Relaxed structures from a DFT study of Pt on Si's site at the 90° Shockley partial in Si (Fd-3m)

They can include metastable forms and reference structures, such as a clean host or a free molecule. Learned potentials proposed many of the starting structures, and made any amorphous part.

The defect in the dipole's cell (PtSi575, charge -2), relaxed in r2SCAN:
576
Lattice="18.8602 -18.9094 0.0129 21.0645 18.9094 -0.0214 0 0 15.3992" pbc="T T T"
Si 19.64 -16.151 0.018
Si 21.829 -15.351 0.019
Si 15.079 -12.988 0.013
Si 21.739 -12.994 0.014
Si 17.297 -12.198 0.014
Si 23.923 -12.166 0.013
Si 10.552 -9.864 0.013
Si 17.266 -9.833 0.012
Si 23.898 -9.825 0.01
Si 19.49 -9.051 0.012
Si 19.52 -6.69 0.013
Si 26.122 -6.707 0.002
Si 8.257 -5.887 0.01
Si 15.071 -5.893 0.006
Si 21.747 -5.903 0.011
Si 28.335 -5.944 0.018
Si 28.37 -3.608 0.035
Si 15.168 -3.527 0.005
Si 21.852 -3.543 0.011
Si 3.673 -2.76 0.021
Si 17.442 -2.753 0.008
Si 24.085 -2.757 0.007
Si 17.743 -0.404 0.016
Si 1.078 0.394 0.033
Si 19.984 0.396 0.002
Si 27.097 2.641 0
Si 20.274 2.746 0.011
Si 34.029 2.732 0.012
Si 7.343 2.789 0.002
Si 13.748 2.896 0.019
Si 22.53 3.532 0.015
Si 15.958 3.609 0.01
Si 36.235 3.555 -0.007
Si 29.385 5.792 0.024
Si 16.018 5.945 0.012
Si 22.63 5.892 0.009
Si 31.62 6.648 -0.002
Si 18.23 6.713 0.007
Si 24.879 6.659 0.016
Si 24.899 9.03 0.006
Si 11.642 9.067 -0.005
Si 18.246 9.061 0.008
Si 13.843 9.845 0.029
Si 20.456 9.849 0.001
Si 27.133 9.819 0.017
Si 20.415 12.206 -0.002
Si 27.101 12.196 0.001
Si 16.003 12.962 -0.009
Si 22.626 12.991 -0.004
Si 22.528 15.351 -0.006
Si 18.078 16.142 -0.01
Si 30.55 -2.774 0.123
Si 3.344 -0.4 0.083
Si 7.628 0.426 0.072
Si 29.421 3.387 0.095
Si 13.808 12.182 0.064
Si 13.35 0.614 0.265
Si 30.966 -0.472 0.555
Si 11.136 0.617 1.256
Si 33.2 -0.561 1.646
Si 11.718 -3.425 1.806
Si 10.582 2.868 1.762
Si 16.32 -16.144 1.939
Si 18.521 -15.349 1.943
Si 18.421 -12.992 1.938
Si 25.027 -12.96 1.924
Si 13.922 -12.217 1.937
Si 20.627 -12.205 1.937
Si 20.592 -9.852 1.935
Si 13.912 -9.838 1.93
Si 27.188 -9.817 1.91
Si 22.797 -9.058 1.936
Si 29.404 -9.087 1.93
Si 9.433 -9.046 1.942
Si 16.145 -9.045 1.939
Si 29.393 -6.766 1.938
Si 16.174 -6.674 1.942
Si 22.82 -6.714 1.936
Si 9.434 -6.642 1.93
Si 18.418 -5.9 1.939
Si 25.029 -5.941 1.929
Si 11.686 -5.824 1.869
Si 25.104 -3.604 1.931
Si 4.828 -3.539 1.949
Si 18.522 -3.538 1.943
Si 20.772 -2.751 1.935
Si 33.69 -2.843 1.917
Si 14.056 -2.7 1.91
Si 27.766 -0.57 1.934
Si 21.058 -0.4 1.919
Si 23.332 0.376 1.873
Si 37.689 0.402 1.915
Si 23.65 2.725 1.924
Si 4.077 2.759 1.934
Si 16.974 2.758 1.939
Si 19.203 3.545 1.936
Si 25.957 3.453 1.926
Si 32.784 3.47 1.921
Si 6.229 3.607 1.906
Si 12.716 3.732 1.923
Si 26.012 5.837 1.925
Si 19.303 5.901 1.931
Si 32.764 5.852 1.917
Si 12.738 6.039 1.933
Si 14.951 6.748 1.936
Si 21.531 6.692 1.93
Si 8.344 6.77 1.864
Si 28.273 9.009 1.936
Si 14.948 9.077 1.946
Si 21.557 9.053 1.928
Si 23.785 9.837 1.927
Si 17.148 9.858 1.93
Si 17.103 12.203 1.926
Si 23.753 12.204 1.924
Si 19.298 12.994 1.922
Si 25.977 13.003 1.926
Si 19.192 15.346 1.913
Si 21.383 16.142 1.915
Si 21.065 18.502 1.925
Si 31.567 -5.946 2.014
Si 27.301 -2.852 1.959
Si 7.053 -2.709 1.956
Si 14.532 -0.372 2.011
Si 4.477 0.411 2.001
Si 16.75 0.403 1.963
Si 30.572 2.549 2.028
Si 28.274 6.607 1.96
Si 31.505 -3.608 2.081
Si 6.79 -0.342 2.107
Pt 29.862 0.337 2.378
Si 11.235 -0.342 3.464
Si 34.193 0.344 3.657
Si 9.472 3.684 3.697
Si 26.091 -9.067 3.843
Si 12.777 -9.029 3.846
Si 12.792 -6.63 3.826
Si 10.656 -2.649 3.754
Si 24.324 -0.416 3.824
Si 36.521 -0.408 3.776
Si 26.57 0.296 3.762
Si 1.094 0.401 3.843
Si 33.988 2.717 3.82
Si 13.69 2.784 3.829
Si 22.542 3.529 3.844
Si 36.21 3.531 3.839
Si 22.641 5.894 3.848
Si 9.453 6.009 3.766
Si 31.61 6.634 3.849
Si 24.893 6.665 3.842
Si 18.235 9.043 3.849
Si 24.916 9.045 3.845
Si 20.405 12.195 3.846
Si 27.145 12.242 3.845
Si 22.615 12.981 3.845
Si 22.509 15.339 3.838
Si 18.079 16.156 3.831
Si 19.647 -16.148 3.868
Si 21.833 -15.345 3.87
Si 15.068 -13.008 3.857
Si 21.736 -12.994 3.863
Si 17.289 -12.214 3.862
Si 23.928 -12.196 3.859
Si 10.55 -9.875 3.863
Si 23.892 -9.853 3.858
Si 17.264 -9.848 3.86
Si 19.487 -9.062 3.86
Si 19.52 -6.702 3.86
Si 26.096 -6.739 3.856
Si 28.311 -6.023 3.865
Si 15.054 -5.867 3.865
Si 21.742 -5.91 3.859
Si 8.32 -5.808 3.863
Si 28.322 -3.716 3.875
Si 21.847 -3.554 3.858
Si 34.778 -3.583 3.86
Si 15.127 -3.491 3.871
Si 8.307 -3.392 3.854
Si 3.647 -2.77 3.863
Si 24.07 -2.768 3.853
Si 17.421 -2.741 3.869
Si 3.328 -0.408 3.869
Si 17.727 -0.391 3.924
Si 13.432 0.426 3.902
Si 19.999 0.394 3.874
Si 27.055 2.634 3.863
Si 20.285 2.746 3.857
Si 7.299 2.891 3.857
Si 29.403 3.348 3.918
Si 15.907 3.557 3.859
Si 29.371 5.774 3.909
Si 15.995 5.911 3.859
Si 18.212 6.691 3.853
Si 11.645 6.777 3.853
Si 11.637 9.096 3.86
Si 13.848 9.841 3.872
Si 20.445 9.838 3.851
Si 27.156 9.848 3.852
Si 13.819 12.17 3.895
Si 16 12.98 3.855
Si 30.423 -2.758 4.032
Si 7.705 0.601 4.123
Si 29.804 -0.504 4.583
Si 9.909 0.607 5.125
Si 27.654 -0.631 5.601
Si 10.45 2.851 5.629
Si 11.708 -3.434 5.74
Si 33.366 -0.419 5.708
Si 37.676 0.392 5.694
Si 8.359 6.748 5.716
Si 21.087 18.509 5.738
Si 16.302 -16.155 5.785
Si 18.508 -15.36 5.793
Si 18.414 -13.001 5.79
Si 25.026 -12.947 5.797
Si 13.939 -12.207 5.782
Si 20.622 -12.212 5.79
Si 20.586 -9.857 5.788
Si 13.916 -9.831 5.77
Si 27.196 -9.829 5.762
Si 9.429 -9.051 5.787
Si 22.792 -9.067 5.782
Si 29.401 -9.063 5.798
Si 16.15 -9.047 5.782
Si 16.18 -6.68 5.779
Si 22.811 -6.723 5.786
Si 29.396 -6.743 5.805
Si 9.431 -6.65 5.786
Si 25.017 -5.954 5.781
Si 31.592 -5.975 5.838
Si 18.423 -5.905 5.783
Si 11.678 -5.832 5.764
Si 4.813 -3.557 5.778
Si 25.074 -3.624 5.787
Si 18.53 -3.545 5.783
Si 27.274 -2.909 5.787
Si 20.779 -2.752 5.782
Si 33.68 -2.779 5.779
Si 7.022 -2.712 5.77
Si 14.016 -2.694 5.819
Si 21.07 -0.402 5.792
Si 4.317 0.405 5.819
Si 16.592 0.409 5.848
Si 23.311 0.392 5.765
Si 23.627 2.741 5.775
Si 4.082 2.77 5.782
Si 16.962 2.752 5.786
Si 19.199 3.538 5.777
Si 25.915 3.494 5.752
Si 32.854 3.505 5.781
Si 6.238 3.628 5.801
Si 12.663 3.585 5.756
Si 12.707 5.931 5.763
Si 19.302 5.898 5.777
Si 25.991 5.867 5.774
Si 32.785 5.878 5.769
Si 14.917 6.706 5.782
Si 21.532 6.682 5.772
Si 28.245 6.651 5.794
Si 14.931 9.049 5.792
Si 21.557 9.044 5.772
Si 28.26 9.037 5.786
Si 17.141 9.827 5.773
Si 23.785 9.825 5.77
Si 17.106 12.171 5.764
Si 23.748 12.192 5.766
Si 19.295 12.991 5.767
Si 25.969 12.988 5.768
Si 19.196 15.349 5.757
Si 21.389 16.144 5.762
Si 31.547 -3.648 5.87
Si 6.526 -0.376 5.881
Si 14.269 -0.333 5.948
Si 30.64 2.665 5.883
Si 31.185 0.359 6.226
Si 9.813 -0.373 7.311
Si 10.404 -2.682 7.597
Si 26.731 0.322 7.571
Si 34.495 0.364 7.593
Si 9.468 3.675 7.588
Si 9.445 5.997 7.643
Si 19.645 -16.151 7.716
Si 21.832 -15.35 7.718
Si 15.072 -12.999 7.712
Si 21.741 -12.993 7.714
Si 17.292 -12.204 7.716
Si 23.926 -12.163 7.713
Si 10.547 -9.87 7.715
Si 17.262 -9.838 7.712
Si 23.901 -9.822 7.71
Si 12.783 -9.054 7.696
Si 19.487 -9.054 7.712
Si 26.108 -9.039 7.688
Si 12.812 -6.668 7.675
Si 19.517 -6.692 7.714
Si 26.128 -6.7 7.703
Si 8.255 -5.886 7.709
Si 15.067 -5.896 7.706
Si 21.743 -5.904 7.711
Si 28.341 -5.931 7.727
Si 28.383 -3.588 7.735
Si 34.792 -3.624 7.676
Si 8.18 -3.513 7.698
Si 15.166 -3.529 7.706
Si 21.846 -3.544 7.714
Si 3.672 -2.762 7.717
Si 17.439 -2.754 7.707
Si 24.078 -2.756 7.706
Si 17.742 -0.404 7.716
Si 24.426 -0.41 7.657
Si 36.71 -0.407 7.658
Si 1.08 0.394 7.721
Si 19.983 0.397 7.698
Si 20.273 2.747 7.706
Si 27.027 2.682 7.671
Si 34.014 2.703 7.705
Si 7.343 2.789 7.701
Si 13.75 2.895 7.717
Si 29.341 3.425 7.734
Si 22.529 3.534 7.701
Si 36.223 3.544 7.702
Si 15.96 3.61 7.708
Si 29.36 5.821 7.717
Si 16.019 5.947 7.707
Si 22.628 5.894 7.703
Si 31.609 6.637 7.695
Si 11.65 6.74 7.684
Si 18.232 6.713 7.703
Si 24.876 6.661 7.701
Si 24.897 9.031 7.701
Si 11.645 9.062 7.692
Si 18.246 9.061 7.702
Si 13.848 9.835 7.722
Si 20.457 9.847 7.697
Si 27.13 9.824 7.71
Si 13.818 12.169 7.749
Si 20.415 12.204 7.692
Si 27.099 12.199 7.7
Si 16.013 12.95 7.685
Si 22.627 12.989 7.693
Si 22.527 15.349 7.688
Si 18.092 16.137 7.685
Si 3.345 -0.401 7.776
Si 7.628 0.425 7.771
Si 30.594 -2.836 7.851
Si 13.352 0.613 7.964
Si 31.15 -0.599 8.395
Si 11.137 0.616 8.954
Si 33.348 -0.601 9.383
Si 11.717 -3.424 9.506
Si 10.583 2.867 9.461
Si 16.33 -16.146 9.636
Si 18.529 -15.346 9.641
Si 18.426 -12.989 9.637
Si 25.028 -12.962 9.623
Si 13.897 -12.258 9.635
Si 20.632 -12.199 9.636
Si 13.892 -9.865 9.628
Si 20.599 -9.843 9.634
Si 27.189 -9.822 9.608
Si 16.131 -9.064 9.639
Si 29.407 -9.097 9.628
Si 9.43 -9.043 9.641
Si 22.806 -9.043 9.636
Si 29.4 -6.779 9.635
Si 16.164 -6.687 9.642
Si 22.834 -6.693 9.634
Si 9.432 -6.639 9.629
Si 18.41 -5.907 9.639
Si 25.048 -5.911 9.628
Si 11.684 -5.824 9.569
Si 25.135 -3.559 9.631
Si 4.825 -3.539 9.648
Si 18.514 -3.543 9.644
Si 33.744 -2.896 9.629
Si 20.763 -2.752 9.636
Si 14.055 -2.699 9.609
Si 21.04 -0.399 9.625
Si 27.596 -0.434 9.596
Si 23.308 0.386 9.582
Si 37.715 0.403 9.602
Si 23.629 2.736 9.625
Si 4.079 2.758 9.633
Si 16.976 2.76 9.639
Si 32.734 3.377 9.625
Si 19.207 3.546 9.636
Si 25.925 3.481 9.622
Si 6.23 3.605 9.605
Si 12.717 3.73 9.622
Si 32.721 5.795 9.617
Si 19.304 5.902 9.631
Si 25.994 5.858 9.625
Si 12.74 6.036 9.631
Si 14.954 6.744 9.634
Si 21.532 6.69 9.63
Si 8.345 6.765 9.563
Si 28.265 9.026 9.636
Si 14.953 9.072 9.643
Si 21.556 9.052 9.627
Si 23.785 9.834 9.626
Si 17.153 9.852 9.628
Si 17.111 12.195 9.624
Si 23.751 12.202 9.623
Si 19.305 12.989 9.62
Si 25.974 13.004 9.626
Si 19.201 15.34 9.611
Si 21.389 16.14 9.613
Si 21.083 18.501 9.618
Si 31.591 -6.006 9.717
Si 27.353 -2.792 9.661
Si 7.05 -2.709 9.655
Si 14.532 -0.371 9.711
Si 4.474 0.41 9.7
Si 16.751 0.405 9.664
Si 30.38 2.644 9.723
Si 28.255 6.628 9.656
Si 31.567 -3.683 9.778
Si 6.788 -0.342 9.806
Si 29.791 0.338 10.018
Si 11.235 -0.341 11.163
Si 34.291 0.342 11.372
Si 9.471 3.681 11.396
Si 26.09 -9.071 11.54
Si 12.776 -9.032 11.545
Si 12.791 -6.632 11.524
Si 10.655 -2.648 11.454
Si 24.301 -0.405 11.538
Si 36.586 -0.41 11.48
Si 1.095 0.401 11.547
Si 26.526 0.357 11.504
Si 33.997 2.706 11.522
Si 13.691 2.784 11.529
Si 36.217 3.533 11.53
Si 9.454 6.006 11.465
Si 20.406 12.194 11.549
Si 27.142 12.247 11.547
Si 22.616 12.98 11.546
Si 22.51 15.338 11.541
Si 18.101 16.147 11.537
Si 19.652 -16.148 11.566
Si 21.836 -15.345 11.569
Si 15.069 -13.01 11.555
Si 21.737 -12.994 11.562
Si 17.291 -12.213 11.559
Si 23.929 -12.196 11.557
Si 10.548 -9.873 11.561
Si 23.892 -9.853 11.556
Si 17.264 -9.848 11.558
Si 19.488 -9.06 11.558
Si 19.521 -6.7 11.558
Si 26.092 -6.744 11.552
Si 28.307 -6.043 11.555
Si 15.052 -5.869 11.564
Si 21.744 -5.905 11.558
Si 8.318 -5.805 11.563
Si 28.323 -3.736 11.566
Si 34.808 -3.609 11.581
Si 15.125 -3.491 11.571
Si 21.847 -3.549 11.555
Si 8.305 -3.39 11.553
Si 3.647 -2.77 11.565
Si 24.073 -2.761 11.552
Si 17.418 -2.74 11.57
Si 3.328 -0.409 11.571
Si 17.724 -0.39 11.628
Si 13.432 0.427 11.602
Si 19.997 0.396 11.585
Si 20.285 2.748 11.562
Si 26.998 2.689 11.585
Si 7.298 2.89 11.557
Si 22.543 3.532 11.559
Si 15.908 3.558 11.56
Si 29.357 5.822 11.611
Si 15.996 5.912 11.561
Si 22.638 5.897 11.554
Si 31.612 6.632 11.552
Si 18.213 6.691 11.555
Si 24.89 6.666 11.556
Si 11.647 6.771 11.552
Si 18.235 9.043 11.552
Si 24.914 9.046 11.55
Si 11.641 9.089 11.559
Si 13.857 9.822 11.577
Si 20.446 9.836 11.553
Si 27.152 9.853 11.557
Si 13.836 12.144 11.608
Si 16.016 12.959 11.561
Si 30.458 -2.873 11.711
Si 29.333 3.427 11.672
Si 7.702 0.599 11.823
Si 29.895 -0.622 12.203
Si 9.907 0.607 12.825
Si 27.704 -0.624 13.257
Si 10.449 2.851 13.329
Si 11.707 -3.434 13.439
Si 33.43 -0.418 13.388
Si 37.687 0.395 13.416
Si 8.359 6.746 13.414
Si 21.093 18.509 13.449
Si 16.308 -16.152 13.481
Si 18.513 -15.357 13.487
Si 18.417 -12.998 13.488
Si 25.025 -12.948 13.496
Si 13.945 -12.203 13.48
Si 20.624 -12.209 13.487
Si 20.589 -9.853 13.486
Si 13.918 -9.828 13.469
Si 27.195 -9.832 13.46
Si 22.796 -9.062 13.48
Si 29.402 -9.069 13.492
Si 9.43 -9.048 13.488
Si 16.152 -9.045 13.481
Si 16.181 -6.679 13.478
Si 22.816 -6.716 13.483
Si 29.396 -6.749 13.5
Si 9.431 -6.648 13.484
Si 31.596 -5.988 13.538
Si 18.425 -5.904 13.482
Si 25.025 -5.946 13.477
Si 11.679 -5.831 13.462
Si 4.812 -3.556 13.48
Si 25.084 -3.611 13.481
Si 18.531 -3.545 13.481
Si 27.294 -2.908 13.473
Si 20.78 -2.751 13.483
Si 33.683 -2.785 13.475
Si 7.022 -2.712 13.471
Si 14.015 -2.693 13.519
Si 21.077 -0.402 13.499
Si 4.315 0.404 13.522
Si 16.59 0.41 13.55
Si 23.324 0.39 13.497
Si 23.63 2.741 13.494
Si 4.081 2.769 13.483
Si 16.961 2.753 13.488
Si 19.198 3.539 13.482
Si 25.919 3.492 13.518
Si 32.868 3.512 13.477
Si 6.238 3.627 13.5
Si 12.662 3.585 13.456
Si 12.706 5.931 13.465
Si 19.301 5.899 13.48
Si 25.992 5.866 13.492
Si 32.791 5.884 13.472
Si 14.917 6.704 13.487
Si 21.532 6.683 13.479
Si 28.246 6.65 13.521
Si 14.933 9.045 13.504
Si 21.556 9.045 13.476
Si 28.261 9.038 13.489
Si 17.142 9.824 13.48
Si 23.784 9.825 13.476
Si 17.109 12.167 13.478
Si 23.747 12.192 13.47
Si 19.297 12.99 13.473
Si 25.969 12.989 13.471
Si 19.2 15.349 13.47
Si 21.392 16.144 13.468
Si 31.552 -3.665 13.599
Si 6.524 -0.376 13.584
Si 14.267 -0.332 13.649
Si 30.645 2.689 13.567
Si 31.256 0.384 13.775
Si 9.813 -0.374 15.011
Si 10.405 -2.682 15.297
Si 26.848 0.265 15.328
Si 34.466 0.38 15.319
Si 9.467 3.676 15.289
Si 9.444 5.999 15.343
Si 12.788 -9.048 15.396
Si 26.104 -9.043 15.385
Si 12.815 -6.665 15.373
Si 34.773 -3.609 15.391
Si 8.181 -3.513 15.398
Si 24.493 -0.417 15.363
Si 36.685 -0.403 15.369
Si 11.648 6.744 15.385
